Relaxed structures from a DFT study of an interstitial O2 molecule in amorphous In-Ga-Zn oxide (In:Ga:Zn = 1:3:6)

They can include metastable forms and reference structures, such as a clean host or a free molecule. Learned potentials proposed many of the starting structures, and made any amorphous part.

A periodic cell (Ga21In7O86Zn42, net moment 2 μB), relaxed in r2SCAN:
156
Lattice="12.5908 0 0 0 12.5908 0 0 0 12.5908" pbc="T T T"
O 7.615 7.336 0.168
O 2.68 7.599 0.185
Zn 1.506 0.405 0.305
Ga 1.262 6.501 0.442
O 11.188 4.263 0.646
O 10.701 9.262 0.632
Zn 0.327 3.408 0.933
Zn 10.761 7.31 1.027
Ga 11.776 10.714 1.104
O 7.729 0.303 1.222
Ga 9.523 0.78 1.169
O 1.601 4.926 1.328
Zn 8.975 10.207 1.294
Zn 4.694 10.962 1.402
O 10.299 11.755 1.415
O 8.351 4.069 1.498
O 5.413 9.082 1.523
O 3.823 2.222 1.565
Ga 6.585 3.312 1.561
In 7.601 6.132 1.795
O 0.021 7.046 1.774
O 2.916 10.257 1.782
O 5.849 4.965 1.908
In 3.488 8.319 1.953
Zn 2.941 3.779 2.087
O 1.787 0.194 2.297
O 9.518 6.705 2.326
Zn 10.119 3.761 2.396
O 0.101 10.298 2.648
O 9.934 1.807 2.655
Zn 6.756 0.459 2.896
O 1.023 3.098 2.9
O 5.023 12.144 2.888
Zn 3.634 0.986 2.98
Zn 0.316 5.192 2.979
O 8.11 10.13 3.03
Ga 1.781 11.002 2.995
O 6.524 2.358 3.101
O 3.451 6.769 3.238
Zn 6.523 8.992 3.207
Zn 0.639 1.315 3.318
Zn 12.538 8.441 3.27
Zn 4.947 5.623 3.466
O 6.79 7.046 3.575
O 11.165 4.704 3.663
O 3.724 4.001 3.902
Ga 10.208 6.248 3.943
Ga 10.182 1.126 4.319
O 1.569 8.499 4.34
O 11.154 7.71 4.478
O 11.976 1.012 4.625
Ga 8.382 11.006 4.611
O 7.393 0.001 4.704
In 5.387 2.937 4.72
Zn 2.018 3.667 4.716
Ga 2.353 6.919 4.729
O 5.405 9.565 4.664
O 2.524 11.186 4.666
O 1.135 5.492 4.827
O 4.167 1.186 4.919
In 4.652 11.486 4.866
O 9.993 11.934 4.946
O 8.967 5.509 5.112
O 5.842 5.01 5.224
Ga 7.265 6.199 5.151
O 9.358 2.16 5.627
Zn 1.683 9.836 5.813
O 12.329 10.206 5.884
O 7.982 9.957 6.048
Ga 7.86 1.142 6.137
O 1.653 2.488 6.121
Zn 12.354 2.142 6.161
Zn 9.749 4.058 6.218
Ga 11.373 11.719 6.211
O 3.289 6.728 6.264
Zn 6.21 8.943 6.287
O 6.537 2.39 6.385
In 11.309 8.482 6.377
Zn 0.23 5.535 6.644
Zn 4.583 5.3 6.671
O 7.127 7.17 6.683
O 11.616 3.854 6.803
O 5.026 11.825 6.877
In 4.032 1.216 7.08
O 12.163 0.452 7.197
O 3.983 3.477 7.355
O 0.017 7.305 7.374
O 9.654 8.273 7.631
O 2.303 9.267 7.594
O 8.093 0.235 7.713
Ga 8.839 9.983 7.658
O 10.413 10.965 7.711
Zn 2.083 3.37 7.765
O 4.942 8.899 7.763
O 9.181 5.125 7.935
Ga 8.478 6.859 7.921
Ga 3.522 7.687 7.855
O 2.628 12.494 7.924
Zn 3.65 10.73 7.993
Zn 6.491 2.863 8.271
Ga 0.962 0.361 8.399
O 1.03 4.896 8.394
O 4.525 6.128 8.444
Zn 12.151 3.525 8.676
In 6.329 12.202 8.659
O 5.27 1.429 8.808
Zn 0.876 8.364 8.751
O 7.528 10.183 8.92
O 0.991 2.12 9.054
Zn 4.275 4.198 9.238
O 8.17 2.693 9.364
Zn 5.841 9.277 9.442
Ga 11.093 11.525 9.377
Zn 8.871 0.927 9.458
Ga 9.252 4.168 9.499
O 2.458 7.319 9.524
O 0.355 11.596 9.532
O 6.12 4.368 9.574
O 7.739 7.151 9.571
O 4.891 11.027 9.573
Zn 5.956 6.447 9.671
O 10.71 0.67 9.777
Ga 1.786 5.621 9.937
O 10.982 3.789 10.154
O 2.77 4.093 10.367
O 0.17 8.945 10.438
O 10.239 10.323 10.451
Zn 8.397 10.578 10.635
O 7.568 12.467 10.584
Zn 1.951 2.371 10.788
O 5.266 8.112 10.857
Zn 6.954 3.399 10.988
Ga 0.963 10.508 10.951
Zn 3.849 11.806 10.954
O 8.543 4.699 11.147
Zn 3.301 8.371 11.074
O 2.733 10.226 11.053
Zn 11.413 1.737 11.198
Zn 11.014 8.732 11.206
Zn 8.571 6.702 11.259
O 0.666 5.887 11.38
Zn 11.441 5.235 11.488
O 2.935 0.854 11.562
O 10.476 6.923 11.659
O 5.143 5.544 11.979
O 0.491 2.03 12.171
O 9.803 1.769 12.277
Ga 6.98 12.162 12.306
O 4.083 5.156 12.409
Zn 6.327 8.684 12.42
O 7.588 10.334 12.406
Zn 4.54 1.525 12.549
O 6.209 2.566 12.493
Zn 9.431 3.627 12.491
O 0.35 11.43 12.452
O 5.157 12.146 12.507

A periodic cell (Ga21In7O86Zn42, net moment 2 μB), relaxed in HSE06:
156
Lattice="12.5908 0 0 0 12.5908 0 0 0 12.5908" pbc="T T T"
O 7.594 7.3 0.157
O 2.693 7.576 0.183
Zn 1.517 0.407 0.306
Ga 1.265 6.495 0.445
O 11.189 4.262 0.64
O 10.712 9.269 0.634
Zn 0.329 3.412 0.921
Zn 10.763 7.316 1.022
Ga 11.785 10.717 1.103
O 7.732 0.289 1.222
Ga 9.518 0.778 1.18
O 1.594 4.926 1.336
Zn 8.988 10.222 1.3
Zn 4.703 10.958 1.425
O 10.314 11.763 1.407
O 8.355 4.073 1.507
O 5.426 9.079 1.522
O 3.781 2.197 1.563
Ga 6.594 3.326 1.563
In 7.606 6.133 1.797
O 0.025 7.053 1.763
O 2.933 10.233 1.805
O 5.863 4.975 1.91
In 3.517 8.305 1.923
Zn 2.923 3.757 2.107
O 1.784 0.176 2.306
O 9.514 6.71 2.317
Zn 10.124 3.747 2.4
O 0.108 10.296 2.642
O 9.914 1.797 2.668
Zn 6.758 0.466 2.903
O 1.022 3.097 2.9
O 5.029 12.137 2.913
Zn 3.641 0.974 2.989
Zn 0.316 5.193 2.982
O 8.129 10.131 3.042
Ga 1.785 10.988 2.993
O 6.49 2.361 3.089
O 3.467 6.802 3.248
Zn 6.539 8.991 3.213
Zn 0.641 1.311 3.31
Zn 12.534 8.439 3.266
Zn 4.947 5.626 3.463
O 6.81 7.044 3.573
O 11.159 4.72 3.651
O 3.731 4.003 3.905
Ga 10.196 6.252 3.931
Ga 10.18 1.119 4.329
O 1.537 8.486 4.367
O 11.133 7.714 4.47
O 11.97 1.041 4.611
Ga 8.398 11.012 4.616
O 7.444 0.023 4.693
In 5.388 2.942 4.72
Zn 2.018 3.674 4.718
Ga 2.355 6.926 4.726
O 5.423 9.574 4.666
O 2.524 11.168 4.665
O 1.144 5.498 4.824
O 4.173 1.198 4.929
In 4.632 11.465 4.869
O 10.014 11.927 4.95
O 8.966 5.508 5.103
Ga 7.267 6.194 5.147
O 5.839 5.015 5.219
O 9.366 2.157 5.633
Zn 1.658 9.832 5.818
O 12.306 10.192 5.928
Ga 7.861 1.158 6.134
O 1.649 2.499 6.121
O 7.99 9.976 6.054
Zn 12.355 2.14 6.155
Zn 9.751 4.06 6.217
Ga 11.356 11.705 6.241
O 3.283 6.732 6.261
Zn 6.221 8.946 6.289
O 6.556 2.42 6.368
In 11.306 8.456 6.364
Zn 0.234 5.53 6.646
Zn 4.566 5.296 6.66
O 7.148 7.173 6.67
O 11.616 3.854 6.804
O 5.018 11.825 6.862
In 4.03 1.21 7.069
O 12.168 0.444 7.188
O 3.976 3.474 7.355
O 12.588 7.298 7.378
O 9.656 8.278 7.613
O 2.31 9.267 7.594
O 8.07 0.255 7.712
Ga 8.841 9.982 7.661
O 10.39 10.99 7.737
Zn 2.077 3.359 7.774
Ga 3.527 7.69 7.847
O 4.944 8.897 7.756
O 9.18 5.126 7.937
Ga 8.489 6.86 7.913
O 2.621 12.508 7.907
Zn 3.645 10.74 7.99
Zn 6.488 2.864 8.266
Ga 0.958 0.363 8.393
O 1.028 4.894 8.395
O 4.533 6.136 8.431
In 6.323 12.206 8.645
Zn 12.148 3.532 8.677
Zn 0.882 8.357 8.742
O 5.271 1.423 8.772
O 7.531 10.187 8.918
O 0.983 2.114 9.053
Zn 4.271 4.217 9.223
O 8.165 2.701 9.362
Zn 5.83 9.296 9.432
Ga 11.092 11.533 9.393
Zn 8.859 0.932 9.454
Ga 9.247 4.17 9.498
O 2.461 7.308 9.515
O 0.352 11.611 9.539
O 6.108 4.37 9.582
O 7.754 7.141 9.561
O 4.89 11.046 9.56
Zn 5.967 6.452 9.654
O 10.697 0.671 9.788
Ga 1.781 5.617 9.933
O 10.974 3.805 10.147
O 2.763 4.091 10.349
O 0.175 8.959 10.425
O 10.241 10.329 10.456
Zn 8.4 10.59 10.628
O 7.557 12.466 10.586
Zn 1.953 2.362 10.783
O 5.274 8.125 10.847
Ga 0.969 10.512 10.946
Zn 6.952 3.404 10.986
Zn 3.857 11.796 10.969
O 8.546 4.69 11.147
Zn 3.303 8.362 11.066
O 2.734 10.221 11.051
Zn 11.406 1.732 11.212
Zn 11.027 8.74 11.207
Zn 8.575 6.692 11.256
O 0.674 5.887 11.382
Zn 11.444 5.245 11.482
O 2.946 0.853 11.561
O 10.477 6.931 11.655
O 5.022 5.583 12.016
O 0.495 2.026 12.172
O 9.806 1.772 12.299
Ga 6.984 12.15 12.307
Zn 6.341 8.677 12.417
O 7.6 10.332 12.404
O 6.207 2.584 12.502
Zn 9.434 3.631 12.499
O 4.064 5.036 12.458
O 0.364 11.421 12.454
O 5.165 12.137 12.519
Zn 4.548 1.521 12.566

A periodic cell (Ga21In7O86Zn42, charge -1, net moment 1 μB), relaxed in r2SCAN:
156
Lattice="12.5908 0 0 0 12.5908 0 0 0 12.5908" pbc="T T T"
Zn 4.516 1.494 0.001
O 7.599 7.325 0.179
Zn 1.49 0.421 0.302
O 2.558 7.728 0.257
Ga 1.295 6.456 0.474
O 11.244 4.227 0.644
O 10.703 9.226 0.635
Zn 0.495 3.409 0.947
Zn 10.751 7.268 1.051
Ga 11.776 10.685 1.103
O 7.739 0.287 1.232
Ga 9.536 0.762 1.18
O 1.776 4.917 1.348
Zn 8.971 10.185 1.289
Zn 4.69 10.992 1.397
O 10.297 11.727 1.421
O 3.655 2.292 1.48
O 8.366 4.093 1.503
O 5.393 9.103 1.549
Ga 6.651 3.281 1.615
Zn 3.59 4.197 1.681
In 7.563 6.12 1.801
O 0.006 6.965 1.804
O 2.913 10.315 1.802
O 5.781 4.898 1.946
In 3.447 8.37 2.007
O 1.715 0.225 2.308
Zn 10.21 3.741 2.369
O 9.472 6.727 2.356
O 0.1 10.261 2.644
O 9.94 1.799 2.661
Zn 6.727 0.441 2.882
O 0.786 3.125 2.906
O 4.951 12.226 2.855
Zn 3.56 1.121 2.955
Zn 0.315 5.178 2.989
O 8.106 10.08 3.025
Ga 1.75 11.039 3
O 6.541 2.34 3.147
Zn 6.497 8.978 3.219
Zn 0.532 1.333 3.309
O 3.502 6.801 3.27
Zn 12.532 8.403 3.299
Zn 5.006 5.687 3.582
O 6.754 7.005 3.607
O 11.143 4.731 3.678
O 3.784 4.016 3.776
Ga 10.177 6.246 3.968
Ga 10.131 1.126 4.34
O 1.591 8.477 4.326
Zn 2.039 3.638 4.465
O 11.118 7.719 4.504
Ga 8.365 10.98 4.595
O 11.924 0.948 4.666
In 5.347 2.938 4.724
O 5.381 9.604 4.653
O 2.483 11.181 4.678
O 7.362 12.55 4.674
O 1.153 5.494 4.824
Ga 2.374 6.898 4.752
In 4.6 11.531 4.833
O 4.095 1.201 4.901
O 9.957 11.921 4.949
O 8.955 5.489 5.15
Ga 7.278 6.197 5.213
O 5.871 4.98 5.304
O 9.275 2.157 5.618
Zn 1.661 9.806 5.814
O 12.308 10.191 5.874
O 1.595 2.612 5.989
O 7.965 9.947 6.041
Ga 7.818 1.085 6.129
Zn 12.341 2.163 6.148
Ga 11.394 11.742 6.174
Zn 9.682 4.047 6.348
O 3.329 6.715 6.287
Zn 6.175 8.98 6.287
O 6.403 2.229 6.394
In 11.258 8.485 6.417
Zn 0.227 5.508 6.63
O 7.1 7.214 6.701
O 11.576 3.85 6.839
Zn 4.62 5.289 6.755
O 5.033 11.807 6.853
In 4.128 1.22 7.095
O 12.184 0.458 7.193
O 3.971 3.447 7.352
O 0.003 7.296 7.358
O 2.297 9.25 7.594
Ga 8.821 10.064 7.648
O 8.091 0.092 7.656
Zn 2.061 3.383 7.665
O 9.605 8.331 7.687
O 10.432 10.984 7.7
O 4.933 8.896 7.778
Ga 3.533 7.667 7.891
O 2.659 12.521 7.908
O 9.218 5.273 7.996
Ga 8.399 6.935 8.007
Zn 3.644 10.726 7.976
Zn 6.615 2.754 8.303
Ga 0.986 0.365 8.386
O 1.043 4.896 8.405
O 4.536 6.108 8.521
O 8.518 2.675 8.731
Zn 12.149 3.538 8.705
Zn 0.872 8.327 8.75
In 6.338 12.156 8.674
O 5.32 1.391 8.859
O 7.522 10.175 8.942
O 1.005 2.129 9.016
Zn 4.341 4.109 9.234
Zn 8.909 0.93 9.35
Ga 11.115 11.51 9.375
O 6.212 4.241 9.485
Ga 9.221 4.162 9.468
O 2.457 7.312 9.547
Zn 5.84 9.251 9.457
O 0.378 11.589 9.514
O 7.615 7.162 9.65
O 4.876 11.009 9.563
O 10.717 0.638 9.816
Ga 1.849 5.581 9.954
Zn 5.804 6.448 9.951
O 10.961 3.801 10.177
O 2.823 4.046 10.352
O 0.16 8.938 10.431
O 10.26 10.302 10.448
Zn 8.425 10.587 10.637
O 7.62 12.495 10.565
Zn 1.967 2.351 10.759
O 5.207 8.206 10.93
Zn 3.844 11.8 10.937
Ga 0.952 10.504 10.95
O 8.471 4.611 11.125
Zn 3.251 8.37 11.135
O 2.717 10.234 11.057
Zn 11.414 1.753 11.207
Zn 6.624 3.754 11.249
Zn 11.012 8.695 11.211
Zn 8.552 6.658 11.264
O 0.711 5.85 11.397
Zn 11.482 5.215 11.499
O 2.927 0.824 11.55
O 10.456 6.882 11.673
O 5.39 5.395 11.757
O 0.509 2.046 12.145
O 9.811 1.763 12.299
O 4.182 5.362 12.31
Ga 7.003 12.195 12.282
O 7.596 10.349 12.399
Zn 9.455 3.627 12.479
Zn 6.324 8.704 12.454
O 0.332 11.426 12.45
O 5.179 12.148 12.486
O 6.223 2.504 12.581

A periodic cell (Ga21In7O86Zn42, charge -1, net moment 1 μB), relaxed in HSE06:
156
Lattice="12.5908 0 0 0 12.5908 0 0 0 12.5908" pbc="T T T"
Zn 4.527 1.494 0.002
O 7.594 7.303 0.182
Zn 1.492 0.419 0.298
O 2.555 7.726 0.253
Ga 1.291 6.459 0.471
O 11.233 4.226 0.637
O 10.713 9.23 0.641
Zn 0.477 3.419 0.938
Zn 10.744 7.271 1.049
Ga 11.781 10.687 1.103
O 7.739 0.272 1.231
Ga 9.528 0.759 1.19
O 1.769 4.923 1.339
Zn 8.98 10.199 1.296
Zn 4.702 10.985 1.419
O 10.31 11.734 1.414
O 3.678 2.276 1.495
O 8.355 4.092 1.505
O 5.407 9.095 1.549
Ga 6.636 3.292 1.614
Zn 3.541 4.163 1.729
In 7.562 6.115 1.804
O 0.005 6.966 1.797
O 2.932 10.291 1.83
O 5.786 4.911 1.948
In 3.477 8.353 1.972
O 1.722 0.213 2.312
O 9.464 6.72 2.349
Zn 10.197 3.73 2.37
O 0.107 10.261 2.639
O 9.917 1.79 2.672
Zn 6.733 0.451 2.892
O 0.804 3.132 2.895
O 4.964 12.211 2.882
Zn 3.574 1.096 2.96
Zn 0.307 5.179 2.989
O 8.127 10.079 3.04
Ga 1.754 11.028 2.998
O 6.514 2.346 3.138
Zn 6.513 8.979 3.227
Zn 0.538 1.34 3.293
O 3.509 6.832 3.28
Zn 12.525 8.401 3.295
Zn 5.006 5.697 3.577
O 6.767 7.001 3.606
O 11.132 4.736 3.664
O 3.783 4.025 3.792
Ga 10.164 6.243 3.958
Ga 10.133 1.119 4.348
O 1.553 8.466 4.359
Zn 2.03 3.652 4.479
O 11.098 7.716 4.496
O 11.923 0.987 4.642
Ga 8.386 10.984 4.603
In 5.345 2.943 4.72
O 5.4 9.613 4.657
O 2.48 11.165 4.677
O 7.421 12.571 4.661
O 1.155 5.502 4.818
Ga 2.371 6.907 4.751
In 4.58 11.51 4.838
O 4.103 1.209 4.909
O 9.985 11.913 4.955
O 8.951 5.487 5.144
Ga 7.275 6.19 5.21
O 5.863 4.986 5.3
O 9.286 2.153 5.624
Zn 1.634 9.804 5.821
O 12.28 10.17 5.924
O 1.592 2.62 5.995
O 7.977 9.964 6.05
Ga 7.821 1.101 6.127
Zn 12.343 2.16 6.139
Ga 11.37 11.718 6.216
Zn 9.688 4.047 6.343
O 3.318 6.716 6.286
Zn 6.186 8.983 6.29
O 6.416 2.252 6.372
In 11.253 8.447 6.405
Zn 0.232 5.5 6.635
Zn 4.597 5.281 6.746
O 7.122 7.217 6.689
O 11.578 3.848 6.84
O 5.025 11.808 6.839
In 4.128 1.214 7.084
O 12.191 0.446 7.177
O 3.965 3.438 7.354
O 12.576 7.284 7.365
O 2.303 9.249 7.595
O 8.07 0.113 7.655
Zn 2.057 3.367 7.681
O 9.611 8.328 7.673
Ga 8.824 10.052 7.656
O 10.406 11.007 7.734
O 4.933 8.892 7.773
Ga 3.536 7.667 7.884
O 2.653 12.534 7.892
O 9.219 5.271 7.996
Ga 8.407 6.931 8.001
Zn 3.639 10.736 7.973
Zn 6.612 2.756 8.29
Ga 0.981 0.364 8.378
O 1.042 4.891 8.408
O 4.538 6.114 8.511
O 8.512 2.678 8.744
Zn 12.146 3.542 8.704
Zn 0.877 8.32 8.743
In 6.335 12.161 8.662
O 5.321 1.382 8.825
O 7.524 10.178 8.941
O 0.996 2.12 9.017
Zn 4.338 4.122 9.225
Zn 8.903 0.93 9.346
Zn 5.827 9.272 9.447
Ga 11.114 11.516 9.399
O 6.205 4.233 9.477
Ga 9.219 4.162 9.465
O 2.458 7.302 9.54
O 0.374 11.601 9.521
O 7.629 7.152 9.641
O 4.875 11.029 9.551
O 10.71 0.639 9.825
Zn 5.812 6.458 9.931
Ga 1.845 5.576 9.953
O 10.957 3.811 10.173
O 2.816 4.045 10.341
O 0.162 8.95 10.419
O 10.258 10.306 10.461
Zn 8.424 10.598 10.633
O 7.608 12.491 10.568
Zn 1.966 2.346 10.757
O 5.214 8.222 10.923
Ga 0.956 10.506 10.944
Zn 3.853 11.792 10.953
O 8.476 4.608 11.121
Zn 3.253 8.366 11.124
O 2.716 10.234 11.053
Zn 11.405 1.753 11.219
Zn 6.627 3.767 11.244
Zn 11.024 8.703 11.215
Zn 8.553 6.651 11.266
O 0.713 5.852 11.397
Zn 11.479 5.224 11.492
O 2.937 0.827 11.555
O 5.383 5.403 11.73
O 10.457 6.89 11.67
O 0.51 2.042 12.149
O 9.813 1.762 12.318
O 4.21 5.389 12.299
Ga 7.004 12.183 12.284
O 7.605 10.347 12.4
Zn 9.443 3.623 12.482
Zn 6.338 8.693 12.452
O 0.343 11.414 12.452
O 5.184 12.138 12.498
O 6.223 2.518 12.581

A periodic cell (Ga21In7O86Zn42, charge -2), relaxed in r2SCAN:
156
Lattice="12.5908 0 0 0 12.5908 0 0 0 12.5908" pbc="T T T"
O 7.384 7.194 0.121
Zn 1.412 0.44 0.192
Zn 9.643 3.809 0.205
O 2.621 7.694 0.259
Ga 1.381 6.372 0.405
O 11.382 4.537 0.553
O 10.717 9.178 0.667
Zn 0.504 3.569 0.803
O 2.062 4.748 0.791
Zn 10.844 7.136 0.958
Ga 11.746 10.701 1.051
O 7.69 0.273 1.183
Ga 9.481 0.767 1.184
Zn 8.97 10.133 1.311
O 3.577 2.201 1.417
Ga 6.428 3.277 1.446
Zn 4.657 10.989 1.435
O 10.251 11.723 1.38
O 8.175 4.038 1.504
O 5.324 9.071 1.599
Zn 3.496 4.094 1.812
O 5.577 4.914 1.753
In 7.471 6.08 1.789
O 0.096 6.798 1.763
O 2.873 10.36 1.79
O 1.482 0.245 2.127
In 3.336 8.4 2.097
O 9.424 6.736 2.191
O 0.1 10.282 2.575
O 9.562 1.644 2.818
O 0.769 3.414 2.813
Zn 6.853 0.398 2.925
O 6.133 2.211 2.892
Ga 1.701 11.181 2.93
O 5.061 12.146 2.912
Zn 4.089 1.351 2.995
Zn 0.556 1.57 3.035
Zn 9.3 3.555 3.107
Zn 12.436 5.136 3.114
Zn 0.098 8.411 3.057
O 8.098 10.066 3.066
O 3.419 6.676 3.183
Zn 6.472 8.953 3.243
Zn 5.003 5.7 3.539
O 6.761 6.954 3.603
O 3.84 3.905 3.777
O 10.65 4.705 3.867
Ga 10.055 6.476 3.873
O 1.758 8.52 4.121
O 11.484 7.562 4.241
O 7.735 3.8 4.292
Ga 10.187 0.942 4.383
O 11.974 1.142 4.403
Zn 2.055 3.704 4.43
Ga 8.405 10.939 4.648
O 2.409 11.232 4.64
O 7.534 0.007 4.705
Ga 2.3 6.862 4.666
O 5.376 9.579 4.7
In 5.633 3.099 4.769
O 1.059 5.473 4.754
In 4.54 11.509 4.849
O 4.343 1.248 4.946
O 10.092 11.746 4.958
O 5.688 5.198 5.315
Ga 7.352 6.274 5.308
O 9.168 6.99 5.372
O 8.202 4.551 5.465
Zn 1.544 9.779 5.688
O 9.485 1.951 5.779
O 1.682 2.6 5.926
Zn 12.435 2.08 6.01
O 12.178 9.938 5.981
O 7.957 9.965 6.123
Ga 7.889 1.108 6.208
Zn 9.855 3.949 6.228
In 10.983 8.174 6.18
O 3.115 6.711 6.287
Zn 6.167 8.953 6.339
Ga 11.364 11.514 6.33
O 6.51 2.292 6.495
Zn 0.249 5.503 6.59
O 11.671 3.782 6.764
Zn 4.484 5.344 6.752
O 6.966 7.163 6.88
O 5.046 11.802 6.857
O 12.274 0.354 7.015
In 4.155 1.25 7.068
O 12.435 7.237 7.275
O 4.006 3.471 7.424
O 2.206 9.295 7.489
Zn 2.086 3.377 7.61
Ga 8.814 10.014 7.74
O 8.057 0.179 7.778
Ga 3.405 7.721 7.843
O 9.643 8.345 7.825
O 4.835 8.92 7.771
O 10.334 11.072 7.847
Zn 3.607 10.73 7.926
O 2.676 12.53 7.864
O 9.258 5.214 8.016
Ga 8.46 6.913 7.986
Ga 0.994 0.358 8.314
O 1.067 4.89 8.341
Zn 6.492 2.88 8.353
O 4.404 6.147 8.511
Zn 12.187 3.506 8.626
Zn 0.708 8.371 8.573
In 6.288 12.171 8.703
O 5.284 1.421 8.879
O 1.028 2.126 8.932
O 7.46 10.154 8.978
Zn 4.265 4.17 9.306
O 8.196 2.731 9.377
Zn 8.824 0.93 9.476
Ga 9.29 4.207 9.544
O 2.346 7.407 9.464
Zn 5.749 9.245 9.462
Ga 11.062 11.597 9.491
O 0.33 11.673 9.497
O 7.68 7.153 9.641
O 4.827 11.004 9.563
O 6.106 4.403 9.655
Zn 5.9 6.459 9.667
O 10.674 0.757 9.807
Ga 1.802 5.658 9.873
O 11.039 3.797 10.114
O 0.028 9.018 10.255
O 2.757 4.149 10.412
O 10.205 10.443 10.615
O 7.546 12.445 10.617
Zn 1.916 2.422 10.722
Zn 8.34 10.53 10.677
O 5.165 8.085 10.88
Ga 0.9 10.497 10.863
Zn 3.768 11.782 10.922
Zn 7.042 3.432 11.035
O 2.658 10.204 11.006
Zn 3.202 8.348 11.094
Zn 11.35 1.882 11.204
Zn 10.963 8.754 11.186
O 8.634 4.646 11.251
Zn 11.505 5.318 11.345
O 0.681 6.055 11.28
Zn 8.52 6.658 11.299
O 2.855 0.831 11.441
O 10.426 6.951 11.586
O 0.47 2.101 12.086
O 0.259 11.412 12.349
Ga 6.911 12.107 12.313
O 9.862 1.912 12.444
O 6.102 2.534 12.39
O 7.521 10.266 12.446
Zn 4.427 1.496 12.469
Zn 6.186 8.64 12.475
O 5.088 12.115 12.484

A periodic cell (Ga21In7O86Zn42, charge -2), relaxed in HSE06:
156
Lattice="12.5908 0 0 0 12.5908 0 0 0 12.5908" pbc="T T T"
O 7.36 7.155 0.106
Zn 1.413 0.44 0.193
Zn 9.643 3.808 0.21
O 2.63 7.684 0.251
Ga 1.378 6.374 0.399
O 11.388 4.53 0.536
O 10.728 9.192 0.661
Zn 0.511 3.568 0.792
O 2.061 4.76 0.801
Zn 10.835 7.156 0.96
Ga 11.757 10.707 1.048
O 7.698 0.253 1.191
Ga 9.481 0.765 1.203
Zn 8.984 10.147 1.323
O 3.59 2.194 1.426
O 10.267 11.731 1.377
Ga 6.434 3.284 1.462
O 8.177 4.049 1.511
Zn 4.667 10.989 1.46
O 5.337 9.07 1.596
O 0.095 6.809 1.747
Zn 3.5 4.084 1.804
O 5.585 4.917 1.757
In 7.473 6.081 1.786
O 2.889 10.342 1.809
O 1.473 0.235 2.13
In 3.362 8.389 2.063
O 9.406 6.765 2.187
O 0.112 10.282 2.562
O 9.552 1.638 2.833
O 0.773 3.399 2.801
Zn 6.856 0.406 2.936
O 6.136 2.217 2.902
Ga 1.708 11.172 2.926
O 5.065 12.149 2.935
Zn 4.109 1.36 3.009
Zn 0.543 1.556 3.046
Zn 9.304 3.556 3.112
Zn 12.444 5.128 3.094
Zn 0.102 8.412 3.059
O 8.109 10.069 3.078
O 3.438 6.714 3.197
Zn 6.482 8.953 3.248
Zn 5.002 5.696 3.537
O 6.768 6.948 3.595
O 3.845 3.91 3.776
O 10.656 4.734 3.809
Ga 10.051 6.489 3.862
O 1.738 8.519 4.14
O 11.451 7.602 4.23
O 7.744 3.78 4.304
Ga 10.169 0.945 4.403
O 11.948 1.162 4.405
Zn 2.05 3.719 4.418
O 2.414 11.228 4.634
O 7.557 0.013 4.709
O 1.06 5.49 4.742
Ga 2.303 6.874 4.665
O 5.391 9.595 4.7
Ga 8.411 10.94 4.657
In 5.637 3.102 4.775
In 4.53 11.501 4.852
O 4.351 1.264 4.965
O 10.095 11.747 4.965
O 5.695 5.189 5.312
Ga 7.357 6.272 5.295
O 8.218 4.561 5.409
O 9.175 6.977 5.374
Zn 1.528 9.781 5.689
O 9.476 1.945 5.806
O 1.657 2.623 5.913
Zn 12.419 2.088 6.011
O 12.163 9.937 6.003
O 7.964 9.973 6.13
Ga 7.877 1.106 6.217
In 10.982 8.169 6.173
Zn 9.804 3.934 6.307
O 3.117 6.712 6.282
Zn 6.171 8.957 6.339
Ga 11.353 11.512 6.339
O 6.521 2.309 6.495
Zn 0.236 5.495 6.581
Zn 4.478 5.338 6.742
O 11.649 3.785 6.774
O 5.04 11.802 6.847
O 6.975 7.162 6.862
O 12.272 0.348 7.011
In 4.162 1.243 7.069
O 12.418 7.229 7.269
O 3.998 3.461 7.427
O 2.212 9.292 7.486
Zn 2.078 3.366 7.604
Ga 8.816 10.004 7.745
O 8.037 0.184 7.787
Ga 3.41 7.717 7.836
O 9.638 8.336 7.808
O 4.834 8.916 7.767
O 2.671 12.542 7.846
Zn 3.603 10.736 7.923
O 10.322 11.077 7.852
O 9.234 5.192 8.019
Ga 8.457 6.905 7.972
Ga 0.991 0.358 8.302
O 1.065 4.888 8.334
Zn 6.486 2.872 8.364
O 4.414 6.149 8.501
Zn 12.188 3.512 8.628
Zn 0.713 8.364 8.558
In 6.284 12.166 8.699
O 5.285 1.405 8.862
O 1.024 2.12 8.926
O 7.465 10.152 8.981
Zn 4.253 4.189 9.293
O 8.189 2.731 9.387
Zn 8.811 0.928 9.483
O 2.351 7.393 9.451
Zn 5.742 9.257 9.452
Ga 11.062 11.6 9.489
O 0.326 11.681 9.492
Ga 9.284 4.199 9.556
O 7.687 7.13 9.627
O 4.824 11.014 9.554
O 6.089 4.395 9.669
Zn 5.899 6.452 9.681
O 10.66 0.749 9.823
Ga 1.794 5.653 9.866
O 11.032 3.805 10.109
O 0.038 9.025 10.242
O 2.746 4.147 10.402
O 10.208 10.438 10.597
O 7.535 12.437 10.625
Zn 1.92 2.408 10.714
Zn 8.346 10.541 10.676
O 5.17 8.095 10.872
Ga 0.903 10.502 10.851
Zn 3.777 11.769 10.941
Zn 7.034 3.441 11.045
O 2.654 10.202 11.001
Zn 3.201 8.344 11.081
Zn 11.342 1.879 11.216
Zn 10.979 8.76 11.182
O 8.636 4.642 11.254
Zn 11.504 5.33 11.345
O 0.686 6.056 11.275
Zn 8.522 6.653 11.293
O 2.87 0.83 11.449
O 10.423 6.961 11.586
O 0.474 2.094 12.08
O 0.268 11.405 12.342
Ga 6.918 12.093 12.322
O 6.112 2.54 12.411
O 7.533 10.262 12.447
Zn 4.44 1.489 12.483
O 9.871 1.91 12.472
Zn 6.2 8.631 12.473
O 5.1 12.103 12.497
